Relaxed structures from a DFT study of Ag on B's site in free-standing monolayer h-BN

They can include metastable forms and reference structures, such as a clean host or a free molecule. Learned potentials proposed many of the starting structures, and made any amorphous part.

A slab (AgB80N81, charge +2), relaxed in r2SCAN+rVV10:
162
Lattice="22.4948 0 0 -11.2474 19.4811 0 0 0 16" pbc="T T F"
B 9.999 0.002 6.936
B 12.497 0.002 6.936
N 9.998 1.444 6.949
N 12.499 1.444 6.949
B 11.248 2.165 6.946
N 11.248 3.608 6.949
N 9.998 5.772 6.95
N 12.498 5.772 6.946
B 11.248 6.494 6.945
B 13.747 6.494 6.949
N -3.749 7.936 6.941
N -1.25 7.934 6.94
N 1.251 7.934 6.944
N 6.25 7.936 6.95
N 8.749 7.937 6.95
N 11.248 7.937 6.947
N 13.747 7.937 6.942
N 16.247 7.936 6.938
B -5 8.658 6.923
B -2.5 8.658 6.92
B 0.001 8.657 6.92
B 2.502 8.658 6.928
B 5.001 8.658 6.936
B 7.5 8.658 6.947
B 12.498 8.658 6.949
B 14.997 8.658 6.936
N -4.999 10.101 6.905
N -2.499 10.1 6.889
N 0.001 10.099 6.886
N 2.501 10.1 6.897
N 5.001 10.101 6.917
N 7.5 10.102 6.95
N 14.996 10.102 6.938
B -6.249 10.822 6.924
B -3.749 10.823 6.892
B -1.25 10.822 6.877
B 1.251 10.822 6.881
B 3.751 10.823 6.902
B 6.25 10.822 6.937
N -6.249 12.266 6.942
N -3.75 12.266 6.889
N -1.25 12.266 6.867
N 1.251 12.266 6.871
N 3.751 12.266 6.9
B -4.999 12.986 6.921
B -2.5 12.987 6.877
B 0.001 12.988 6.867
B 2.501 12.987 6.885
B 5.001 12.986 6.933
N -5.001 14.432 6.941
N -2.501 14.432 6.886
N 0.001 14.431 6.871
N 2.502 14.432 6.893
B -3.749 15.153 6.921
B -1.249 15.154 6.881
B 1.251 15.153 6.885
B 3.751 15.153 6.93
N -3.751 16.597 6.945
N -1.25 16.596 6.897
N 1.251 16.596 6.899
B -2.498 17.318 6.928
B 0.001 17.318 6.902
B 2.499 17.318 6.932
N 0.001 18.761 6.917
B 7.502 0.002 7.009
B 14.994 0.002 7.01
N 7.497 1.445 7.022
N 15 1.444 7.02
B 8.749 2.166 6.98
B 13.747 2.166 6.978
N 8.748 3.608 6.977
N 13.748 3.608 6.973
B 7.5 4.33 7.001
B 9.999 4.33 6.956
B 12.498 4.33 6.953
B 14.996 4.33 6.994
N -2.501 5.773 7.047
N 5 5.77 7.022
N 7.499 5.772 6.977
N 14.998 5.772 6.968
N 17.497 5.769 7.011
B -3.752 6.495 6.998
B -1.253 6.496 7.012
B 1.254 6.496 7.016
B 3.753 6.496 7.008
B 6.25 6.494 6.98
B 8.749 6.494 6.956
B 16.246 6.493 6.969
N 3.751 7.936 6.951
B 9.999 8.658 6.954
N 9.999 10.102 6.974
N 12.497 10.102 6.97
B 8.75 10.822 6.979
B 11.248 10.822 6.995
B 13.747 10.822 6.971
N 6.251 12.266 6.955
N 8.751 12.268 7.022
N 13.745 12.268 7.013
B -7.498 12.984 7
B 7.499 12.984 7.011
N -7.498 14.428 7.049
N 5.002 14.431 6.952
B -6.248 15.148 7.014
B 6.249 15.148 7.025
N 3.752 16.597 6.952
B -4.995 17.319 7.017
B 4.996 17.319 7.024
N -2.499 18.761 6.952
N 2.5 18.761 6.954
B 6.251 2.168 7.087
B 16.246 2.168 7.083
N 6.249 3.608 7.058
N 16.247 3.608 7.051
B 5.003 4.329 7.086
B 17.494 4.329 7.078
N 0.001 5.772 7.068
N 2.502 5.774 7.054
N 11.248 12.267 7.053
B 10 12.985 7.085
B 12.496 12.985 7.081
N 7.499 14.428 7.06
N -6.248 16.596 7.07
N 6.249 16.595 7.079
N -4.996 18.761 7.055
N 4.997 18.761 7.059
B 5.015 0.005 7.181
B 17.481 0.005 7.184
N 4.998 1.445 7.2
N 17.498 1.445 7.199
N 3.751 3.606 7.2
N 18.746 3.606 7.194
B 0.001 4.345 7.229
B 2.512 4.34 7.18
B 19.984 4.34 7.175
N 10.001 14.431 7.201
N 12.495 14.431 7.196
B 8.745 15.136 7.185
B 13.751 15.136 7.176
B -7.484 17.309 7.23
B 7.485 17.309 7.238
B 3.753 2.167 7.311
B 18.743 2.166 7.309
N -1.256 3.627 7.296
N 1.258 3.627 7.298
B 11.248 15.149 7.311
N -8.735 16.579 7.298
N 8.736 16.579 7.305
N -7.477 18.756 7.299
N 7.479 18.756 7.305
N 2.505 1.446 7.554
N 19.991 1.446 7.555
B -1.275 2.216 7.615
B 1.277 2.216 7.615
N 11.248 16.59 7.557
B -9.966 17.268 7.616
B 9.967 17.269 7.62
B -8.69 19.479 7.615
B 8.691 19.479 7.619
N 0.001 1.725 8.053
N -9.753 18.619 8.053
N 9.755 18.62 8.057
Ag 0.003 0.002 9.133

A slab (AgB80N81, charge +2, net moment 2 μB), relaxed in r2SCAN+rVV10:
162
Lattice="22.4948 0 0 -11.2474 19.4811 0 0 0 16" pbc="T T F"
N 0 10.101 6.84
N 2.5 10.101 6.834
N 5 10.101 6.842
B -1.251 10.823 6.836
B 1.249 10.824 6.825
B 3.75 10.822 6.832
N -1.251 12.267 6.822
N 1.249 12.266 6.811
N 3.749 12.266 6.834
B -2.501 12.989 6.844
B -0.001 12.988 6.815
B 2.499 12.987 6.825
N -0.001 14.432 6.823
N 2.499 14.431 6.841
B -1.252 15.153 6.845
B 1.249 15.154 6.837
B 9.998 0.001 6.898
B 12.497 0.001 6.895
N 9.998 1.444 6.901
N 12.5 1.443 6.901
B 8.749 2.166 6.931
B 11.25 2.164 6.891
B 13.749 2.164 6.933
N 8.749 3.608 6.914
N 11.249 3.607 6.884
N 13.75 3.607 6.921
B 7.502 4.33 6.937
B 9.999 4.329 6.884
B 12.499 4.329 6.889
B 14.999 4.328 6.95
N 7.5 5.772 6.901
N 9.999 5.771 6.869
N 12.499 5.771 6.876
N 14.999 5.77 6.92
B 6.251 6.494 6.907
B 8.75 6.494 6.873
B 11.25 6.492 6.866
B 13.748 6.492 6.888
B 16.248 6.493 6.931
N -3.749 7.936 6.915
N -1.25 7.937 6.924
N 1.251 7.937 6.914
N 3.751 7.938 6.889
N 6.25 7.936 6.87
N 8.749 7.936 6.862
N 11.249 7.936 6.868
N 13.748 7.935 6.881
N 16.247 7.935 6.898
B -5 8.658 6.893
B -2.5 8.66 6.895
B 0 8.659 6.89
B 2.501 8.659 6.875
B 5.001 8.659 6.862
B 7.501 8.657 6.862
B 9.999 8.657 6.871
B 12.498 8.657 6.881
B 14.998 8.657 6.888
N -5 10.101 6.875
N -2.5 10.101 6.855
N 7.5 10.101 6.868
N 9.999 10.1 6.898
N 12.498 10.101 6.909
N 14.996 10.101 6.897
B -6.249 10.822 6.894
B -3.75 10.823 6.861
B 6.249 10.821 6.862
B 8.749 10.821 6.905
B 11.249 10.82 6.933
B 13.746 10.821 6.926
N -6.25 12.266 6.921
N -3.751 12.267 6.862
N 6.249 12.264 6.888
B -5.001 12.987 6.906
B 4.999 12.986 6.875
N -5.002 14.432 6.942
N -2.502 14.432 6.859
N 4.999 14.43 6.914
B -3.75 15.153 6.912
B 3.749 15.151 6.89
N -3.752 16.597 6.943
N -1.251 16.597 6.864
N 1.249 16.596 6.857
N 3.749 16.595 6.925
B -2.5 17.319 6.908
B 0 17.317 6.863
B 2.498 17.317 6.896
N -2.5 18.761 6.925
N 0 18.761 6.878
N 2.5 18.76 6.917
B 7.503 0.002 6.988
B 14.994 0.001 6.982
N 7.497 1.445 6.988
N 15.001 1.443 6.988
N 6.25 3.609 7.009
N 16.25 3.606 7.022
B 5.004 4.333 7.04
N -2.5 5.775 7.048
N 2.504 5.78 7.033
N 5.001 5.772 6.964
N 17.498 5.769 6.987
B -3.751 6.496 6.98
B -1.252 6.499 7.013
B 1.253 6.501 7.005
B 3.755 6.499 6.958
N 8.749 12.265 6.961
N 11.247 12.264 7.005
N 13.745 12.266 6.984
B 7.497 12.98 6.956
B 9.998 12.981 7.037
B 12.495 12.982 7.049
B 14.997 12.983 6.985
N 7.495 14.423 7.032
B -6.248 15.149 7.028
B 6.244 15.145 7.004
B -4.996 17.318 7.029
B 4.993 17.316 7.014
N 4.996 18.759 7.05
B 6.252 2.169 7.052
B 16.248 2.166 7.057
B 17.496 4.328 7.057
N 0.001 5.778 7.074
N -7.498 14.427 7.057
N -6.249 16.595 7.092
N 6.244 16.591 7.075
N -4.996 18.761 7.06
B 5.016 0.007 7.182
B 17.48 0.001 7.178
N 5 1.447 7.173
N 17.5 1.443 7.175
N 3.753 3.61 7.162
N 18.748 3.605 7.174
B -2.508 4.343 7.177
B 2.515 4.349 7.164
B 0.002 4.352 7.242
N 9.997 14.426 7.16
N 12.494 14.428 7.17
B 8.739 15.129 7.164
B 13.75 15.133 7.179
B 7.48 17.303 7.243
B 3.758 2.173 7.267
B 18.745 2.165 7.275
N -1.254 3.632 7.317
N 1.263 3.639 7.308
B 11.245 15.14 7.266
N -8.736 16.578 7.316
N 8.728 16.568 7.309
B -7.484 17.308 7.251
N -7.478 18.758 7.317
N 7.475 18.752 7.319
N 19.998 1.442 7.509
N 2.505 1.452 7.498
N 11.243 16.585 7.499
B 2.555 0.011 7.574
B -1.274 2.214 7.583
B 1.282 2.226 7.579
B 9.961 17.257 7.579
B 12.516 17.263 7.574
B 8.694 19.478 7.584
N 0.011 1.703 7.991
N -9.784 18.636 7.977
N 9.779 18.62 7.991
Ag -11.212 19.461 9.189

A slab (AgB80N81, net moment 2 μB), relaxed in r2SCAN+rVV10:
162
Lattice="22.4948 0 0 -11.2474 19.4811 0 0 0 16" pbc="T T F"
Ag -0.002 0 6.813
N 0 1.679 8.033
N -9.792 18.641 8.029
N 9.793 18.641 8.035
B -1.268 2.21 8.394
B 1.268 2.21 8.393
B -9.967 17.278 8.393
B 9.967 17.278 8.396
B -8.699 19.473 8.391
B 8.699 19.474 8.395
N 2.511 1.449 8.45
N 19.984 1.449 8.453
N 11.248 16.582 8.454
B 3.749 2.164 8.696
B 18.746 2.164 8.699
N -1.26 3.632 8.696
N 1.26 3.632 8.695
B 11.248 15.152 8.702
N -8.731 16.574 8.695
N 8.732 16.574 8.699
N -7.471 18.756 8.693
N 7.472 18.756 8.698
B 5.011 0.001 8.828
B 17.484 0.001 8.832
N 5 1.444 8.812
N 17.494 1.445 8.816
N 3.751 3.607 8.813
N 18.743 3.608 8.816
B -2.506 4.339 8.832
B 0 4.341 8.772
B 2.506 4.339 8.83
N 9.999 14.429 8.819
N 12.496 14.428 8.818
B -8.743 15.141 8.832
B 8.743 15.141 8.835
B -7.488 17.31 8.77
B 7.488 17.311 8.774
B 6.247 2.165 8.932
B 16.248 2.165 8.935
B 4.998 4.327 8.932
B 17.497 4.327 8.936
N 0 5.775 8.94
B 9.999 12.989 8.939
B 12.496 12.989 8.938
N -6.245 16.593 8.939
N 6.246 16.593 8.943
B 7.5 0 9.024
B 14.995 0 9.028
N 7.497 1.443 9.009
N 14.998 1.443 9.013
N 6.249 3.607 8.963
N 16.246 3.607 8.966
B 7.497 4.328 9.032
B 14.997 4.328 9.035
N -2.502 5.776 8.968
N 2.502 5.776 8.966
N 4.999 5.77 9.011
N 17.496 5.77 9.014
B -3.75 6.495 9.029
B -1.25 6.495 9.002
B 1.25 6.494 9.001
B 3.751 6.494 9.026
B 11.248 10.824 9.038
N 8.75 12.267 9.016
N 11.248 12.266 8.97
N 13.746 12.267 9.016
B -7.498 12.985 9.029
B 7.498 12.986 9.031
N -7.496 14.426 8.968
N 7.496 14.426 8.971
B -6.248 15.151 9.001
B 6.248 15.151 9.004
B -4.997 17.316 8.999
B 4.998 17.316 9.003
N -4.994 18.759 8.964
N 4.994 18.76 8.968
B 9.998 0 9.107
B 12.497 0 9.109
N 9.997 1.443 9.093
N 12.498 1.443 9.095
B 8.747 2.164 9.058
B 11.247 2.165 9.097
B 13.748 2.164 9.06
N 8.747 3.607 9.061
N 11.247 3.608 9.094
N 13.748 3.607 9.063
B 9.997 4.329 9.086
B 12.498 4.329 9.087
N 7.498 5.771 9.062
N 9.998 5.772 9.093
N 12.497 5.772 9.094
N 14.997 5.771 9.065
B 6.248 6.492 9.059
B 8.748 6.493 9.087
B 11.247 6.494 9.097
B 13.747 6.493 9.089
B 16.247 6.492 9.062
N -3.75 7.936 9.094
N -1.25 7.936 9.088
N 1.25 7.936 9.087
N 3.75 7.936 9.091
N 6.249 7.936 9.095
N 8.748 7.936 9.096
N 11.247 7.937 9.095
N 13.747 7.937 9.098
N 16.246 7.936 9.098
B -4.999 8.658 9.111
B -2.5 8.657 9.115
B 0 8.657 9.114
B 2.5 8.657 9.113
B 4.999 8.658 9.108
B 7.498 8.658 9.099
B 9.998 8.659 9.089
B 12.497 8.659 9.09
B 14.996 8.658 9.101
N -4.999 10.101 9.133
N 5 10.101 9.131
N 7.499 10.102 9.097
N 9.998 10.102 9.066
N 12.497 10.102 9.067
N 14.996 10.102 9.099
B -6.249 10.822 9.112
B 3.75 10.822 9.149
B 6.249 10.822 9.11
B 8.749 10.824 9.063
B 13.746 10.824 9.064
N -6.249 12.265 9.095
N 6.249 12.265 9.095
B -4.999 12.987 9.115
B 5 12.987 9.116
N -4.999 14.43 9.088
N 5 14.43 9.089
B -3.75 15.152 9.114
B 3.75 15.152 9.116
N -3.749 16.595 9.086
N 3.75 16.595 9.089
B -2.5 17.317 9.113
B 0 17.317 9.148
B 2.5 17.317 9.115
N -2.499 18.76 9.09
N 0 18.76 9.13
N 2.499 18.76 9.093
N -2.5 10.1 9.154
N 0 10.1 9.16
N 2.5 10.1 9.152
B -3.749 10.822 9.15
B -1.25 10.822 9.169
B 1.25 10.822 9.168
N -3.75 12.266 9.154
N -1.25 12.265 9.185
N 1.25 12.265 9.184
N 3.75 12.266 9.154
B -2.5 12.987 9.169
B 0 12.987 9.187
B 2.5 12.987 9.169
N -2.5 14.431 9.16
N 0 14.43 9.184
N 2.5 14.431 9.161
B -1.25 15.152 9.169
B 1.25 15.152 9.169
N -1.25 16.595 9.153
N 1.25 16.595 9.153

A slab (AgB80N81, charge +1, net moment 1 μB), relaxed in r2SCAN+rVV10:
162
Lattice="22.4948 0 0 -11.2474 19.4811 0 0 0 16" pbc="T T F"
Ag 0.001 0.042 6.838
N 0 1.696 8.037
N -9.764 18.639 8.02
N 9.765 18.64 8.019
B 1.285 2.208 8.448
B 21.21 2.208 8.448
B -9.966 17.272 8.428
B 9.966 17.272 8.427
B -8.68 19.478 8.44
B 8.68 19.478 8.438
N 2.508 1.443 8.52
N 19.987 1.444 8.52
N 11.248 16.599 8.498
B 3.76 2.167 8.749
B 18.735 2.167 8.749
N -1.258 3.625 8.716
N 1.258 3.625 8.716
B 11.248 15.15 8.727
N -8.73 16.579 8.701
N 8.731 16.579 8.697
N -7.466 18.756 8.716
N 7.466 18.756 8.713
N 3.752 3.606 8.842
N 18.743 3.606 8.844
B 0 4.345 8.78
B 2.514 4.341 8.841
B 19.981 4.341 8.842
N 10 14.434 8.823
N 12.496 14.434 8.825
B -8.741 15.136 8.83
B 8.741 15.136 8.827
B -7.478 17.306 8.776
B 7.478 17.306 8.773
B 5.024 0.003 8.852
B 17.472 0.003 8.851
N 5.002 1.445 8.851
N 17.493 1.445 8.851
N 0 5.77 8.931
B 9.999 12.986 8.928
B 12.496 12.986 8.93
N 7.497 14.428 8.948
N -6.244 16.593 8.936
N 6.244 16.593 8.932
B 7.507 0.002 9.04
B 14.989 0.002 9.039
N 7.499 1.445 9.032
N 14.997 1.445 9.032
B 6.255 2.168 8.963
B 16.24 2.168 8.963
N 6.25 3.608 8.988
N 16.245 3.608 8.99
B 5.006 4.331 8.951
B 7.502 4.331 9.046
B 14.993 4.331 9.048
B 17.49 4.331 8.954
N -2.502 5.772 8.957
N 2.502 5.772 8.955
N 5 5.77 9.008
N 17.495 5.77 9.011
B -1.253 6.496 8.986
B 1.254 6.496 8.985
B 3.755 6.496 9.012
B 18.741 6.496 9.015
N 9.999 10.103 9.042
N 12.497 10.103 9.044
B 8.749 10.823 9.036
B 11.248 10.822 9.017
B 13.746 10.823 9.039
N 8.75 12.269 8.991
N 11.248 12.269 8.957
N 13.745 12.269 8.994
B -7.497 12.982 9.006
B 7.497 12.982 9.002
N -7.496 14.428 8.952
B -6.244 15.146 8.988
B 6.245 15.146 8.984
B -4.991 17.316 9.001
B 4.991 17.316 8.998
N -4.991 18.76 8.976
N 4.991 18.76 8.974
B 10 0.002 9.12
B 12.496 0.002 9.119
N 9.998 1.445 9.11
N 12.497 1.445 9.11
B 8.751 2.167 9.076
B 11.248 2.167 9.112
B 13.745 2.167 9.077
N 8.748 3.609 9.076
N 11.248 3.609 9.106
N 13.747 3.609 9.077
B 9.999 4.332 9.095
B 12.496 4.332 9.096
N 7.499 5.772 9.062
N 9.998 5.774 9.092
N 12.497 5.774 9.093
N 14.996 5.772 9.065
B 6.252 6.495 9.051
B 8.75 6.495 9.081
B 11.248 6.495 9.092
B 13.745 6.495 9.083
B 16.243 6.494 9.054
N -3.75 7.935 9.069
N -1.25 7.933 9.06
N 1.251 7.933 9.058
N 3.751 7.935 9.065
N 6.25 7.936 9.074
N 8.749 7.938 9.078
N 11.248 7.938 9.079
N 13.746 7.938 9.08
N 16.245 7.936 9.078
B -2.501 8.657 9.085
B 0 8.657 9.083
B 2.502 8.658 9.082
B 5.002 8.658 9.082
B 7.5 8.659 9.075
B 9.999 8.659 9.069
B 12.497 8.659 9.071
B 14.995 8.659 9.079
B 17.494 8.658 9.086
N -5 10.1 9.101
N -2.5 10.098 9.12
N 0 10.097 9.125
N 2.5 10.098 9.117
N 5 10.1 9.097
N 7.5 10.102 9.067
N 14.995 10.102 9.07
B -6.249 10.821 9.082
B -3.75 10.821 9.117
B -1.25 10.821 9.135
B 1.251 10.821 9.134
B 3.75 10.821 9.113
B 6.25 10.821 9.077
N -6.249 12.265 9.065
N -3.75 12.264 9.123
N 3.75 12.264 9.119
N 6.25 12.265 9.06
B -4.998 12.985 9.087
B -2.499 12.985 9.141
B 2.5 12.985 9.138
B 4.999 12.985 9.083
N -4.999 14.43 9.066
N -2.5 14.43 9.138
N 2.5 14.43 9.136
N 4.999 14.43 9.062
B 3.748 15.15 9.094
B -3.747 15.15 9.097
N -3.748 16.595 9.08
N -1.25 16.595 9.145
N 1.25 16.595 9.144
N 3.749 16.595 9.077
B -2.497 17.317 9.112
B 0 17.317 9.146
B 2.497 17.317 9.11
N -2.498 18.761 9.1
N 0 18.761 9.137
N 2.498 18.761 9.099
N -1.25 12.263 9.152
N 1.25 12.263 9.151
B 0 12.985 9.158
N 0 14.429 9.162
B -1.249 15.151 9.152
B 1.25 15.151 9.15

A slab (AgB80N81, charge +1, net moment 3 μB), relaxed in r2SCAN+rVV10:
162
Lattice="22.4948 0 0 -11.2474 19.4811 0 0 0 16" pbc="T T F"
Ag 11.24 19.475 6.818
N -0.003 1.672 8.054
N -9.802 18.643 8.059
N 9.815 18.654 8.103
B -1.269 2.21 8.41
B 1.267 2.209 8.402
B -9.968 17.276 8.413
B 9.972 17.278 8.428
B -8.701 19.474 8.403
B 8.702 19.478 8.427
N 2.509 1.449 8.457
N 19.984 1.451 8.474
N 11.249 16.58 8.476
B 3.75 2.165 8.692
B 18.744 2.167 8.712
N -1.26 3.633 8.7
N 1.259 3.632 8.692
B 11.249 15.149 8.715
N -8.731 16.573 8.702
N 8.734 16.574 8.706
N -7.472 18.755 8.692
N 7.473 18.757 8.704
B 5.012 0.001 8.819
B 17.483 0.001 8.834
N 5 1.445 8.801
N 17.494 1.445 8.822
N 3.751 3.608 8.802
N 18.743 3.609 8.826
B -2.507 4.341 8.838
B 0.001 4.342 8.771
B 2.507 4.339 8.821
N 9.999 14.428 8.826
N 12.497 14.427 8.828
B -8.742 15.139 8.84
B 8.743 15.14 8.837
B -7.486 17.31 8.771
B 7.489 17.311 8.776
B 6.248 2.165 8.914
B 16.246 2.166 8.935
N 6.249 3.608 8.943
B 4.999 4.328 8.916
B 17.496 4.329 8.941
N 0 5.776 8.937
B 9.999 12.986 8.94
B 12.497 12.987 8.944
N -6.245 16.593 8.936
N 6.246 16.594 8.935
B 7.501 0.001 9.007
B 14.994 0.001 9.017
N 7.497 1.444 8.989
N 14.998 1.444 9.004
B 8.747 2.165 9.035
B 13.747 2.165 9.047
N 8.748 3.608 9.037
N 16.246 3.608 8.967
B 7.498 4.329 9.009
B 14.997 4.329 9.03
N -2.502 5.776 8.971
N 2.502 5.776 8.953
N 4.999 5.77 8.992
N 7.498 5.771 9.039
N 17.496 5.771 9.018
B -3.751 6.496 9.033
B -1.25 6.495 9.002
B 1.251 6.496 8.992
B 3.752 6.495 9.01
B 6.249 6.492 9.038
B 11.248 10.823 9.034
N 8.749 12.266 9.009
N 11.248 12.265 8.971
N 13.746 12.266 9.02
B -7.497 12.985 9.034
B 7.498 12.985 9.022
N -7.496 14.426 8.972
N 7.496 14.426 8.963
B 6.248 15.149 8.995
B -6.247 15.15 9.001
B -4.996 17.316 8.99
B 4.996 17.317 8.993
N -4.994 18.76 8.95
N 4.994 18.76 8.96
B 9.998 0 9.087
B 12.496 0.001 9.091
N 9.997 1.444 9.071
N 12.498 1.444 9.077
B 11.248 2.165 9.076
N 11.247 3.608 9.073
N 13.747 3.608 9.052
B 9.997 4.329 9.063
B 12.497 4.329 9.071
N 9.998 5.772 9.072
N 12.497 5.772 9.08
N 14.997 5.772 9.061
B 8.748 6.493 9.065
B 11.248 6.494 9.081
B 13.747 6.493 9.081
B 16.246 6.493 9.063
N -3.75 7.937 9.098
N -1.25 7.936 9.088
N 1.25 7.936 9.079
N 3.75 7.937 9.076
N 6.249 7.936 9.076
N 8.748 7.936 9.077
N 11.248 7.937 9.082
N 13.747 7.936 9.092
N 16.246 7.936 9.099
B -4.999 8.658 9.115
B -2.5 8.658 9.118
B 0.001 8.658 9.111
B 2.5 8.657 9.103
B 4.999 8.658 9.092
B 7.499 8.658 9.081
B 9.998 8.657 9.075
B 12.497 8.658 9.083
B 14.997 8.658 9.101
N -4.999 10.101 9.136
N 2.5 10.101 9.143
N 5 10.101 9.116
N 7.499 10.101 9.082
N 9.998 10.101 9.056
N 12.497 10.101 9.064
N 14.996 10.101 9.1
B -6.249 10.822 9.115
B 3.75 10.822 9.137
B 6.249 10.821 9.096
B 8.748 10.823 9.053
B 13.747 10.823 9.065
N -6.249 12.265 9.099
N 3.75 12.266 9.142
N 6.249 12.265 9.082
B -4.999 12.987 9.118
B 4.999 12.987 9.104
N -4.999 14.43 9.087
N 2.501 14.431 9.149
N 5 14.43 9.077
B -3.749 15.152 9.109
B 3.75 15.152 9.103
N -3.749 16.595 9.076
N -1.25 16.596 9.139
N 1.25 16.596 9.139
N 3.75 16.596 9.075
B -2.499 17.317 9.099
B 0 17.317 9.132
B 2.5 17.317 9.1
N -2.499 18.76 9.072
N 0 18.76 9.11
N 2.499 18.76 9.077
N -2.499 10.101 9.156
N 0 10.1 9.157
B -3.749 10.823 9.153
B -1.249 10.822 9.169
B 1.25 10.822 9.162
N -3.749 12.266 9.156
N -1.25 12.266 9.182
N 1.251 12.266 9.177
B -2.5 12.988 9.168
B 0.001 12.988 9.181
B 2.5 12.987 9.159
N -2.5 14.431 9.155
N 0 14.431 9.175
B -1.25 15.152 9.16
B 1.25 15.153 9.157

A slab (AgB80N81, net moment 2 μB), relaxed in HSE06:
162
Lattice="22.4557 0 0 -11.2278 19.4472 0 0 0 16" pbc="T T F"
Ag 11.213 19.44 6.829
N -0.006 1.667 8.068
N -9.787 18.608 8.066
N 9.779 18.611 8.091
B -1.269 2.203 8.437
B 1.262 2.203 8.415
B -9.954 17.247 8.434
B 9.949 17.248 8.45
B -8.689 19.439 8.413
N 2.502 1.445 8.467
N 19.948 1.445 8.508
N 11.225 16.553 8.504
B 8.684 19.44 8.452
B 3.74 2.16 8.696
B 18.712 2.159 8.75
N -1.259 3.623 8.729
N 1.255 3.624 8.707
B 11.226 15.126 8.746
N -8.72 16.545 8.724
N 8.716 16.545 8.747
N -7.462 18.723 8.704
N 7.459 18.723 8.748
B 5 0 8.825
N 4.99 1.441 8.804
N 3.743 3.601 8.805
B -0.002 4.331 8.789
B 2.5 4.33 8.827
B -7.477 17.28 8.785
B 7.474 17.28 8.82
B 17.453 0 8.877
N 17.463 1.441 8.863
B 6.235 2.16 8.911
N 6.237 3.601 8.937
N 18.71 3.6 8.86
B 4.989 4.319 8.911
B 19.953 4.33 8.867
N -0.001 5.765 8.948
N 9.98 14.403 8.859
N 12.473 14.403 8.856
B 8.726 15.115 8.875
B 13.726 15.115 8.862
N -6.236 16.564 8.943
B 7.486 0 9.003
B 14.967 0 9.049
N 7.483 1.44 8.984
N 14.971 1.44 9.036
B 8.73 2.16 9.03
B 16.219 2.16 8.97
N 8.731 3.601 9.031
N 16.217 3.6 8.999
B 7.484 4.321 9.002
B 17.465 4.319 8.972
N -2.499 5.765 8.993
N 2.496 5.766 8.955
N 4.989 5.76 8.985
N 7.484 5.761 9.031
N 17.465 5.759 9.044
B -1.249 6.483 9.014
B 1.247 6.483 8.995
B 3.743 6.483 9.005
B 6.236 6.48 9.03
N 8.733 12.245 9.033
N 11.227 12.244 8.995
N 13.72 12.245 9.04
B -7.486 12.963 9.049
B 7.483 12.962 9.047
B 9.98 12.966 8.967
B 12.473 12.966 8.968
N -7.484 14.401 8.988
N 7.482 14.4 8.999
B -6.238 15.124 9.009
B 6.235 15.123 9.029
N 6.233 16.563 8.976
B -4.99 17.286 8.991
B 4.987 17.285 9.029
N -4.986 18.726 8.952
N 4.984 18.726 9.001
B 9.979 0 9.085
B 12.474 0 9.103
N 9.978 1.44 9.069
N 12.474 1.44 9.089
B 11.226 2.16 9.08
B 13.723 2.16 9.068
N 11.226 3.601 9.077
N 13.722 3.601 9.071
B 9.979 4.321 9.062
B 12.474 4.321 9.082
B 14.97 4.32 9.055
N 9.979 5.761 9.071
N 12.474 5.761 9.091
N 14.97 5.761 9.082
B -3.745 6.483 9.053
B 8.731 6.481 9.061
B 11.227 6.482 9.086
B 13.722 6.481 9.097
B 16.218 6.48 9.085
N -3.744 7.922 9.11
N -1.249 7.922 9.092
N 1.247 7.922 9.076
N 3.742 7.922 9.069
N 6.237 7.921 9.069
N 8.732 7.922 9.077
N 11.227 7.922 9.09
N 13.722 7.922 9.107
N 16.217 7.921 9.117
B -2.496 8.642 9.122
B -0.001 8.642 9.108
B 2.494 8.642 9.095
B 4.989 8.642 9.086
B 7.484 8.642 9.08
B 9.979 8.643 9.081
B 12.474 8.643 9.096
B 14.969 8.642 9.116
B 17.464 8.642 9.127
N -4.992 10.083 9.144
N -0.001 10.082 9.148
N 2.494 10.082 9.134
N 4.989 10.082 9.114
N 7.485 10.083 9.088
N 9.979 10.083 9.069
N 12.474 10.084 9.08
N 14.968 10.083 9.115
B 3.742 10.803 9.133
B 6.237 10.803 9.102
B 8.732 10.804 9.067
B 11.227 10.804 9.052
B 13.721 10.805 9.082
B 16.216 10.803 9.126
N -6.239 12.243 9.107
N 3.742 12.243 9.144
N 6.236 12.243 9.098
B -4.992 12.964 9.119
B 4.989 12.964 9.117
N -4.992 14.405 9.088
N -2.497 14.405 9.146
N 4.989 14.404 9.1
B -3.744 15.125 9.104
B 3.741 15.125 9.121
N -3.744 16.566 9.072
N -1.249 16.566 9.132
N 1.246 16.566 9.144
N 3.741 16.565 9.101
B -2.497 17.286 9.093
B -0.002 17.286 9.132
B 2.494 17.286 9.117
N -2.496 18.727 9.067
N -0.002 18.727 9.113
N 2.493 18.727 9.099
N -2.497 10.082 9.154
B -3.744 10.803 9.153
B -1.249 10.803 9.161
B 1.246 10.803 9.153
N -3.744 12.244 9.153
N -1.249 12.244 9.171
N 1.246 12.243 9.168
B -2.497 12.964 9.159
B -0.001 12.964 9.171
B 2.494 12.964 9.158
N -0.002 14.405 9.167
N 2.494 14.405 9.154
B -1.249 15.125 9.151
B 1.246 15.125 9.157
